Relaxed surfaces of MnCo5Al6 (P4/mmm)

Miller indices refer to the conventional cell with roughly a = 2.8 Å, c = 17.4 Å. A slab's termination, or an adsorbate's site, needn't be the most stable one. Unless it was free, the lattice is the bulk crystal's, which may come from another functional.

A (106) slab (36 Al, 30 Co and 6 Mn atoms, net moment 13.3 μB), relaxed in r2SCAN:
72
Lattice="2.8521 0 0 0 24.2831 0 0 0 24.6852" pbc="T T F"
Al 1.426 9.893 6.872
Mn 0 12.158 7.112
Al 1.426 5.965 7.204
Co 0 7.971 7.18
Al 1.426 2.01 7.275
Co 0 3.991 7.332
Al 1.426 14.432 7.275
Al 1.426 18.378 7.3
Al 1.426 22.337 7.295
Co 0 0.033 7.379
Co 0 16.398 7.368
Co 0 20.357 7.387
Al 1.426 7.992 9.113
Mn 0 10.202 9.222
Al 1.426 0.047 9.336
Al 1.426 4.03 9.292
Co 0 6.031 9.282
Co 0 14.379 9.348
Al 1.426 16.366 9.328
Al 1.426 20.351 9.341
Co 0 2.04 9.357
Al 1.426 12.418 9.361
Co 0 18.36 9.375
Co 0 22.342 9.376
Al 1.426 6.033 11.236
Co 0 0.05 11.346
Al 1.426 2.046 11.337
Co 0 4.057 11.31
Mn 0 8.214 11.275
Co 0 12.348 11.342
Al 1.426 14.358 11.34
Co 0 16.356 11.343
Co 0 20.343 11.344
Al 1.426 10.378 11.399
Al 1.426 18.35 11.35
Al 1.426 22.337 11.353
Al 1.426 0.039 13.345
Co 0 2.049 13.343
Al 1.426 4.018 13.286
Al 1.426 12.351 13.348
Co 0 14.347 13.339
Al 1.426 16.343 13.333
Co 0 18.336 13.341
Al 1.426 20.33 13.335
Co 0 22.323 13.342
Mn 0 6.183 13.41
Al 1.426 8.364 13.449
Co 0 10.34 13.376
Co 0 0.017 15.338
Al 1.426 1.979 15.325
Co 0 12.357 15.328
Al 1.426 14.35 15.349
Co 0 16.338 15.309
Al 1.426 18.329 15.344
Co 0 20.32 15.31
Co 0 8.366 15.403
Al 1.426 10.367 15.393
Al 1.426 22.314 15.357
Mn 0 4.195 15.463
Al 1.426 6.405 15.572
Co 0 14.363 17.306
Co 0 18.323 17.299
Co 0 22.281 17.317
Co 0 10.405 17.354
Al 1.426 12.387 17.41
Al 1.426 16.342 17.391
Al 1.426 20.301 17.386
Al 1.426 24.247 17.41
Co 0 6.426 17.505
Al 1.426 8.432 17.482
Mn 0 2.238 17.573
Al 1.426 4.504 17.814

A (110) slab (36 Al, 30 Co and 6 Mn atoms, net moment 13.7 μB), relaxed in r2SCAN:
72
Lattice="4.0335 0 0 0 17.2284 0 0 0 24.3639" pbc="T T F"
Mn 0 0 7.026
Al 2.017 1.681 7.046
Al 2.017 15.548 7.046
Co 0 2.999 7.129
Al 2.017 4.424 7.122
Al 2.017 7.216 7.126
Al 2.017 10.012 7.126
Al 2.017 12.804 7.122
Co 0 14.229 7.129
Co 0 5.813 7.163
Co 0 8.614 7.157
Co 0 11.415 7.163
Mn 2.017 0 9.137
Al 0 1.646 9.122
Al 0 4.41 9.136
Al 0 7.214 9.144
Al 0 10.015 9.144
Al 0 12.818 9.136
Al 0 15.583 9.122
Co 2.017 2.988 9.176
Co 2.017 5.81 9.205
Co 2.017 8.614 9.207
Co 2.017 11.419 9.205
Co 2.017 14.24 9.176
Mn 0 0 11.167
Al 2.017 1.631 11.179
Co 0 2.995 11.169
Al 2.017 4.403 11.179
Co 0 5.806 11.178
Al 2.017 7.211 11.185
Co 0 8.614 11.18
Al 2.017 10.018 11.185
Co 0 11.422 11.178
Al 2.017 12.826 11.179
Co 0 14.234 11.169
Al 2.017 15.598 11.179
Mn 2.017 0 13.197
Al 0 1.631 13.185
Co 2.017 2.995 13.195
Al 0 4.403 13.185
Co 2.017 5.806 13.186
Al 0 7.211 13.178
Co 2.017 8.614 13.184
Al 0 10.018 13.178
Co 2.017 11.422 13.186
Al 0 12.826 13.185
Co 2.017 14.234 13.195
Al 0 15.598 13.185
Mn 0 0 15.227
Al 2.017 1.646 15.242
Co 0 2.988 15.187
Al 2.017 4.41 15.228
Co 0 5.81 15.159
Al 2.017 7.214 15.22
Co 0 8.614 15.157
Al 2.017 10.015 15.22
Co 0 11.419 15.159
Al 2.017 12.818 15.228
Co 0 14.24 15.187
Al 2.017 15.583 15.242
Co 2.017 2.999 17.235
Al 0 4.424 17.242
Co 2.017 5.813 17.201
Al 0 7.216 17.238
Co 2.017 8.614 17.206
Al 0 10.012 17.238
Co 2.017 11.415 17.201
Al 0 12.804 17.242
Co 2.017 14.229 17.235
Mn 2.017 0 17.338
Al 0 1.681 17.318
Al 0 15.548 17.318

A (001) slab (6 Al, 5 Co and 1 Mn atoms, net moment 3.2 μB), relaxed in r2SCAN with the first 6 atoms held:
12
Lattice="2.8521 0 0 0 2.8521 0 0 0 29.8687" pbc="T T F"
Co 0 0 11.316
Al 1.426 1.426 12.715
Co 0 0 14.115
Al 1.426 1.426 15.514
Co 0 0 16.913
Al 1.426 1.426 18.311
Al 1.426 1.426 7.159
Co 0 0 8.436
Al 1.426 1.426 9.906
Co 0 0 19.721
Al 1.426 1.426 21.115
Mn 0 0 22.831

A (107) slab (36 Al, 30 Co and 6 Mn atoms, net moment 15.3 μB), relaxed in r2SCAN with the first 26 atoms held:
72
Lattice="2.8521 0 0 0 26.3708 0 0 0 25.1504" pbc="T T F"
Mn 0 19.893 10.557
Al 1.426 22.044 10.867
Co 0 24.015 10.968
Al 1.426 26.018 11.106
Co 0 1.64 11.233
Al 1.426 3.634 11.361
Co 0 5.628 11.489
Al 1.426 7.622 11.616
Co 0 9.616 11.744
Al 1.426 11.609 11.871
Co 0 13.611 12.009
Al 1.426 15.583 12.111
Mn 0 17.733 12.42
Al 1.426 19.884 12.73
Co 0 21.856 12.832
Al 1.426 23.858 12.97
Co 0 25.851 13.096
Al 1.426 1.475 13.224
Co 0 3.468 13.352
Al 1.426 5.462 13.48
Co 0 7.456 13.608
Al 1.426 9.449 13.734
Co 0 11.452 13.872
Al 1.426 13.423 13.974
Mn 0 15.574 14.284
Al 1.426 17.725 14.593
Al 1.426 0.123 7.178
Co 0 1.993 7.311
Al 1.426 3.958 7.315
Co 0 5.926 7.535
Al 1.426 7.911 7.576
Co 0 9.886 7.79
Al 1.426 11.872 7.828
Co 0 13.852 8.044
Al 1.426 15.832 8.109
Al 1.426 19.759 8.172
Co 0 17.826 8.272
Mn 0 21.954 8.603
Al 1.426 24.168 8.943
Co 0 26.14 9.102
Al 1.426 1.808 9.256
Co 0 3.792 9.392
Al 1.426 5.781 9.489
Co 0 7.766 9.649
Al 1.426 9.755 9.743
Co 0 11.747 9.902
Al 1.426 13.74 10.002
Co 0 15.736 10.174
Al 1.426 17.707 10.213
Co 0 19.71 14.663
Al 1.426 21.716 14.838
Co 0 23.714 14.939
Al 1.426 25.71 15.101
Co 0 1.334 15.191
Al 1.426 3.322 15.355
Co 0 5.316 15.449
Al 1.426 7.31 15.609
Co 0 9.299 15.719
Al 1.426 11.266 15.844
Mn 0 13.496 16.199
Co 0 17.615 16.546
Al 1.426 15.67 16.605
Al 1.426 19.61 16.72
Co 0 21.6 16.794
Al 1.426 23.584 17.011
Co 0 25.577 17.056
Al 1.426 1.189 17.26
Co 0 3.179 17.308
Al 1.426 5.156 17.52
Co 0 7.137 17.562
Al 1.426 9.088 17.77
Mn 0 11.342 18.119

A (105) slab (30 Al, 25 Co and 5 Mn atoms, net moment 11 μB), relaxed in r2SCAN with the first 23 atoms held:
60
Lattice="2.8521 0 0 0 22.3648 0 0 0 25.2125" pbc="T T F"
Al 1.426 6.467 10.642
Co 0 4.48 10.848
Al 1.426 2.494 11.055
Co 0 0.496 11.253
Mn 0 18.728 11.534
Al 1.426 20.9 11.481
Al 1.426 16.555 11.587
Co 0 14.595 11.816
Al 1.426 12.597 12.013
Co 0 10.611 12.22
Al 1.426 8.623 12.426
Co 0 6.636 12.633
Al 1.426 4.649 12.839
Co 0 2.661 13.045
Al 1.426 0.675 13.252
Co 0 21.042 13.45
Mn 0 16.909 13.731
Al 1.426 19.081 13.678
Al 1.426 14.736 13.784
Co 0 12.776 14.013
Al 1.426 10.778 14.21
Co 0 8.792 14.417
Al 1.426 6.804 14.624
Mn 0 0.033 7.103
Al 1.426 20.134 7.053
Co 0 18.21 7.444
Al 1.426 16.196 7.581
Co 0 14.212 7.854
Al 1.426 12.215 7.98
Co 0 10.24 8.272
Al 1.426 8.249 8.396
Co 0 6.275 8.684
Al 1.426 4.293 8.811
Co 0 2.319 9.03
Al 1.426 0.391 9.296
Mn 0 20.542 9.344
Al 1.426 18.349 9.376
Co 0 16.404 9.644
Al 1.426 14.404 9.807
Co 0 12.422 10.045
Al 1.426 10.429 10.222
Co 0 8.449 10.459
Co 0 4.822 14.804
Al 1.426 2.845 15.045
Co 0 0.853 15.222
Al 1.426 21.237 15.456
Co 0 19.239 15.618
Mn 0 15.09 15.905
Al 1.426 17.291 15.873
Al 1.426 12.89 16.09
Co 0 10.935 16.181
Al 1.426 8.977 16.468
Co 0 6.993 16.58
Al 1.426 5.024 16.868
Co 0 3.035 16.995
Al 1.426 1.064 17.29
Co 0 21.433 17.405
Al 1.426 19.448 17.669
Co 0 17.433 17.828
Al 1.426 15.524 17.996

A (111) slab (36 Al, 30 Co and 6 Mn atoms, net moment 13.8 μB), relaxed in r2SCAN with the first 26 atoms held:
72
Lattice="4.0335 0 0 2.0168 17.346 0 0 0 26.1079" pbc="T T F"
Mn 4.034 16.643 10.956
Al 4.034 0.925 11.146
Co 2.017 2.281 11.305
Al 4.034 3.684 11.469
Co 2.017 5.072 11.632
Al 4.034 6.462 11.794
Co 2.017 7.852 11.957
Al 4.034 9.242 12.12
Co 2.017 10.632 12.283
Al 4.034 12.021 12.445
Co 2.017 13.424 12.609
Al 4.034 14.78 12.768
Mn 2.017 16.408 12.959
Al 2.017 0.691 13.149
Co 4.034 2.046 13.308
Al 2.017 3.449 13.472
Co 4.034 4.838 13.635
Al 2.017 6.228 13.798
Co 4.034 7.618 13.96
Al 2.017 9.008 14.123
Co 4.034 10.398 14.286
Al 2.017 11.786 14.448
Co 4.034 13.19 14.612
Al 2.017 14.545 14.771
Mn 4.034 16.174 14.962
Al 4.034 0.456 15.152
Al 4.034 1.526 7.099
Co 2.017 2.823 7.336
Al 4.034 4.205 7.437
Co 2.017 5.555 7.642
Al 4.034 6.957 7.77
Co 2.017 8.333 7.961
Al 4.034 9.723 8.089
Co 2.017 11.105 8.294
Al 4.034 12.488 8.41
Co 2.017 13.902 8.591
Al 4.034 15.224 8.677
Mn 2.017 16.848 8.919
Al 2.017 1.16 9.077
Co 4.034 2.51 9.322
Al 2.017 3.927 9.465
Co 4.034 5.304 9.67
Al 2.017 6.71 9.774
Co 4.034 8.088 9.995
Al 2.017 9.484 10.098
Co 4.034 10.867 10.321
Al 2.017 12.261 10.418
Co 4.034 13.666 10.624
Al 2.017 14.997 10.75
Co 2.017 1.802 15.297
Al 4.034 3.21 15.496
Co 2.017 4.605 15.595
Al 4.034 5.989 15.819
Co 2.017 7.383 15.921
Al 4.034 8.762 16.143
Co 2.017 10.159 16.246
Al 4.034 11.537 16.472
Co 2.017 12.953 16.602
Al 4.034 14.275 16.78
Mn 2.017 15.959 17.051
Al 2.017 0.261 17.205
Co 4.034 1.582 17.325
Al 2.017 2.999 17.498
Co 4.034 4.371 17.626
Al 2.017 5.755 17.827
Co 4.034 7.141 17.955
Al 2.017 8.522 18.15
Co 4.034 9.912 18.271
Al 2.017 11.279 18.475
Co 4.034 12.678 18.642
Al 2.017 13.985 18.839
Mn 4.034 15.647 19.013

A (107) slab (36 Al, 30 Co and 6 Mn atoms, net moment 12.1 μB), relaxed in r2SCAN with the first 28 atoms held:
72
Lattice="2.8521 0 0 0 26.3708 0 0 0 25.3219" pbc="T T F"
Al 1.426 19.884 10.627
Co 0 21.856 10.729
Al 1.426 23.858 10.867
Co 0 25.851 10.993
Al 1.426 1.475 11.121
Co 0 3.468 11.249
Al 1.426 5.462 11.377
Co 0 7.456 11.505
Al 1.426 9.449 11.631
Co 0 11.452 11.769
Al 1.426 13.423 11.871
Mn 0 15.574 12.181
Al 1.426 17.725 12.49
Co 0 19.696 12.592
Al 1.426 21.699 12.73
Co 0 23.692 12.857
Al 1.426 25.686 12.985
Co 0 1.309 13.112
Al 1.426 3.303 13.24
Co 0 5.297 13.368
Al 1.426 7.29 13.495
Co 0 9.293 13.633
Al 1.426 11.264 13.734
Mn 0 13.415 14.044
Al 1.426 15.566 14.354
Co 0 17.537 14.455
Al 1.426 19.54 14.593
Co 0 21.533 14.72
Al 1.426 1.943 7.193
Co 0 3.809 7.332
Al 1.426 5.771 7.328
Co 0 7.739 7.55
Al 1.426 9.721 7.594
Co 0 11.698 7.802
Al 1.426 13.68 7.857
Al 1.426 17.603 7.927
Co 0 15.671 8.04
Mn 0 19.813 8.354
Al 1.426 22.039 8.671
Co 0 23.978 8.911
Al 1.426 25.947 8.955
Co 0 1.569 9.114
Al 1.426 3.623 9.274
Co 0 5.611 9.407
Al 1.426 7.6 9.503
Co 0 9.589 9.665
Al 1.426 11.579 9.761
Co 0 13.566 9.929
Al 1.426 15.532 9.975
Mn 0 17.706 10.304
Al 1.426 23.541 14.865
Co 0 25.543 14.955
Al 1.426 1.166 15.118
Co 0 3.165 15.209
Al 1.426 5.157 15.385
Co 0 7.145 15.49
Al 1.426 9.097 15.599
Mn 0 11.274 15.905
Al 1.426 13.452 16.199
Co 0 15.41 16.365
Al 1.426 17.429 16.514
Co 0 19.421 16.562
Al 1.426 21.415 16.778
Co 0 23.417 16.821
Al 1.426 25.406 17.021
Co 0 1.034 17.072
Al 1.426 3.017 17.273
Co 0 5.011 17.343
Al 1.426 6.988 17.557
Mn 0 9.305 17.876
Al 1.426 11.637 18.241
Co 0 13.803 18.18

A (108) slab (36 Al, 30 Co and 6 Mn atoms, net moment 16.4 μB), relaxed in r2SCAN with the first 31 atoms held:
72
Lattice="2.8521 0 0 0 28.5909 0 0 0 25.8613" pbc="T T F"
Al 1.426 11.724 10.835
Al 1.426 26.165 11.027
Co 0 13.706 11.092
Al 1.426 15.686 11.349
Co 0 28.125 11.256
Al 1.426 1.524 11.525
Co 0 17.676 11.617
Co 0 3.504 11.781
Al 1.426 19.636 11.847
Al 1.426 5.486 12.039
Co 0 7.467 12.296
Mn 0 21.762 12.296
Al 1.426 9.448 12.553
Al 1.426 23.889 12.745
Co 0 11.43 12.811
Co 0 25.849 12.975
Al 1.426 13.41 13.067
Al 1.426 27.838 13.243
Co 0 15.4 13.336
Co 0 1.228 13.5
Al 1.426 17.36 13.565
Al 1.426 3.209 13.757
Co 0 5.191 14.015
Mn 0 19.486 14.015
Al 1.426 7.172 14.272
Co 0 9.154 14.53
Al 1.426 21.612 14.464
Co 0 23.573 14.694
Al 1.426 11.134 14.786
Al 1.426 25.562 14.962
Co 0 13.123 15.054
Mn 0 28.572 7.021
Al 1.426 2.177 7.525
Co 0 4.104 7.861
Al 1.426 6.073 8.026
Co 0 8.029 8.371
Al 1.426 10.013 8.555
Mn 0 26.227 8.792
Co 0 11.973 8.885
Al 1.426 13.962 9.038
Al 1.426 28.443 9.299
Co 0 15.923 9.4
Co 0 1.804 9.552
Al 1.426 17.909 9.582
Al 1.426 3.786 9.796
Co 0 19.891 9.898
Al 1.426 21.834 9.961
Co 0 5.768 10.084
Al 1.426 7.753 10.309
Mn 0 23.971 10.518
Co 0 9.731 10.606
Co 0 27.559 15.202
Al 1.426 15.113 15.335
Al 1.426 0.947 15.487
Co 0 2.927 15.709
Mn 0 17.304 15.824
Al 1.426 4.897 16
Co 0 6.875 16.228
Al 1.426 19.45 16.403
Co 0 21.383 16.41
Al 1.426 8.84 16.497
Al 1.426 23.354 16.734
Co 0 10.874 16.812
Al 1.426 12.754 16.914
Co 0 25.332 16.912
Al 1.426 27.293 17.256
Co 0 0.686 17.428
Al 1.426 2.642 17.767
Co 0 4.62 17.939
Al 1.426 6.564 18.294
Co 0 8.521 18.422
Al 1.426 10.361 18.715

A (104) slab (30 Al, 25 Co and 5 Mn atoms, net moment 11.4 μB), relaxed in r2SCAN with the first 23 atoms held:
60
Lattice="2.8521 0 0 0 20.6633 0 0 0 25.8864" pbc="T T F"
Co 0 4.792 10.78
Co 0 15.295 10.893
Al 1.426 2.837 11.196
Al 1.426 13.369 11.329
Co 0 0.883 11.612
Mn 0 11.215 11.612
Al 1.426 9.061 11.896
Al 1.426 19.593 12.029
Co 0 7.135 12.332
Co 0 17.638 12.445
Al 1.426 5.17 12.74
Al 1.426 15.685 12.862
Co 0 3.217 13.158
Co 0 13.72 13.271
Al 1.426 1.263 13.574
Al 1.426 11.795 13.707
Mn 0 9.64 13.99
Co 0 19.972 13.99
Al 1.426 7.486 14.274
Al 1.426 18.018 14.407
Co 0 5.561 14.71
Co 0 16.064 14.823
Al 1.426 3.595 15.118
Al 1.426 12.159 7.227
Al 1.426 1.876 7.362
Co 0 10.296 7.623
Co 0 0.055 7.782
Al 1.426 8.33 7.948
Al 1.426 18.784 8.059
Co 0 6.394 8.404
Co 0 16.877 8.539
Al 1.426 4.444 8.764
Al 1.426 14.948 8.832
Co 0 2.492 9.211
Mn 0 12.796 9.262
Al 1.426 10.624 9.53
Al 1.426 0.484 9.678
Co 0 8.718 9.986
Co 0 19.203 10.094
Al 1.426 6.748 10.344
Al 1.426 17.242 10.471
Al 1.426 14.115 15.299
Co 0 1.64 15.515
Co 0 12.151 15.635
Al 1.426 20.352 15.956
Al 1.426 10.235 16.091
Co 0 18.399 16.341
Mn 0 8.059 16.371
Al 1.426 5.857 16.652
Al 1.426 16.463 16.749
Co 0 3.956 17.125
Co 0 14.519 17.321
Al 1.426 1.999 17.532
Al 1.426 12.518 17.655
Co 0 0.028 17.878
Co 0 10.551 17.98
Al 1.426 18.737 18.367
Al 1.426 8.703 18.609
Co 0 16.677 18.703
Mn 0 6.444 18.794

A (104) slab (30 Al, 25 Co and 5 Mn atoms, net moment 13.8 μB), relaxed in r2SCAN:
60
Lattice="2.8521 0 0 0 20.6633 0 0 0 26.0483" pbc="T T F"
Al 1.426 2.761 7.197
Co 0 0.948 7.61
Co 0 11.266 7.57
Al 1.426 19.682 7.823
Al 1.426 9.217 7.894
Mn 0 17.449 8.104
Co 0 7.28 8.338
Al 1.426 15.192 8.351
Al 1.426 5.317 8.638
Co 0 13.342 8.954
Co 0 3.355 9.063
Al 1.426 1.346 9.51
Al 1.426 11.435 9.545
Co 0 9.527 9.947
Co 0 20.049 9.861
Al 1.426 18.12 10.246
Al 1.426 7.581 10.277
Mn 0 15.937 10.547
Co 0 5.621 10.67
Al 1.426 13.779 10.881
Al 1.426 3.678 11.048
Co 0 1.725 11.459
Co 0 11.883 11.49
Al 1.426 20.416 11.827
Al 1.426 9.904 11.885
Co 0 18.444 12.199
Co 0 7.936 12.261
Al 1.426 5.985 12.63
Al 1.426 16.513 12.636
Co 0 4.033 13.024
Mn 0 14.364 13.024
Al 1.426 2.081 13.418
Al 1.426 12.216 13.412
Co 0 0.129 13.788
Co 0 10.285 13.85
Al 1.426 8.313 14.221
Al 1.426 18.825 14.164
Co 0 6.34 14.589
Co 0 16.846 14.559
Al 1.426 4.388 15.001
Al 1.426 14.95 15.167
Co 0 2.445 15.378
Mn 0 12.792 15.501
Al 1.426 0.484 15.771
Al 1.426 10.609 15.802
Co 0 19.202 16.102
Co 0 8.679 16.187
Al 1.426 6.72 16.538
Al 1.426 17.294 16.504
Co 0 4.711 16.985
Co 0 15.387 17.095
Al 1.426 2.748 17.41
Co 0 0.786 17.71
Al 1.426 13.537 17.697
Mn 0 11.28 17.944
Al 1.426 9.047 18.225
Al 1.426 19.512 18.154
Co 0 7.118 18.438
Co 0 17.463 18.479
Al 1.426 5.305 18.851

A (108) slab (36 Al, 30 Co and 6 Mn atoms, net moment 18 μB), relaxed in r2SCAN with the first 27 atoms held:
72
Lattice="2.8521 0 0 0 28.5909 0 0 0 24.4001" pbc="T T F"
Al 1.426 9.448 10.385
Co 0 11.43 10.643
Al 1.426 23.889 10.577
Co 0 25.849 10.807
Al 1.426 13.41 10.899
Al 1.426 27.838 11.075
Co 0 15.4 11.168
Co 0 1.228 11.332
Al 1.426 17.36 11.398
Al 1.426 3.209 11.589
Co 0 5.191 11.847
Mn 0 19.486 11.847
Al 1.426 7.172 12.104
Al 1.426 21.612 12.296
Co 0 9.154 12.362
Co 0 23.573 12.526
Al 1.426 11.134 12.618
Al 1.426 25.562 12.794
Co 0 13.123 12.886
Al 1.426 15.084 13.116
Co 0 27.543 13.05
Al 1.426 0.933 13.308
Co 0 2.915 13.565
Mn 0 17.21 13.565
Al 1.426 4.896 13.823
Al 1.426 19.336 14.015
Co 0 6.877 14.08
Al 1.426 28.557 7.189
Co 0 15.561 7.272
Co 0 1.826 7.435
Al 1.426 17.722 7.406
Al 1.426 3.79 7.575
Co 0 19.721 7.683
Al 1.426 21.681 7.709
Co 0 5.746 7.916
Al 1.426 7.728 8.107
Mn 0 23.887 8.294
Co 0 9.694 8.434
Al 1.426 11.669 8.605
Co 0 13.701 8.832
Al 1.426 26.106 8.792
Co 0 28.072 9.079
Al 1.426 15.643 9.244
Al 1.426 1.518 9.367
Co 0 17.596 9.467
Co 0 3.493 9.633
Al 1.426 19.561 9.622
Al 1.426 5.477 9.859
Mn 0 21.718 10.1
Co 0 7.453 10.154
Co 0 21.309 14.215
Al 1.426 8.863 14.35
Al 1.426 23.293 14.519
Co 0 10.856 14.593
Co 0 25.279 14.748
Al 1.426 12.812 14.847
Al 1.426 27.259 15.014
Co 0 0.714 15.305
Mn 0 15.012 15.336
Al 1.426 2.696 15.596
Co 0 4.664 15.777
Al 1.426 17.152 15.892
Co 0 19.096 15.951
Al 1.426 6.614 16.128
Co 0 8.593 16.294
Al 1.426 21.064 16.263
Co 0 23.038 16.465
Al 1.426 10.522 16.628
Al 1.426 24.99 16.809
Co 0 26.95 16.943
Mn 0 12.751 17.13
Al 1.426 0.216 17.194
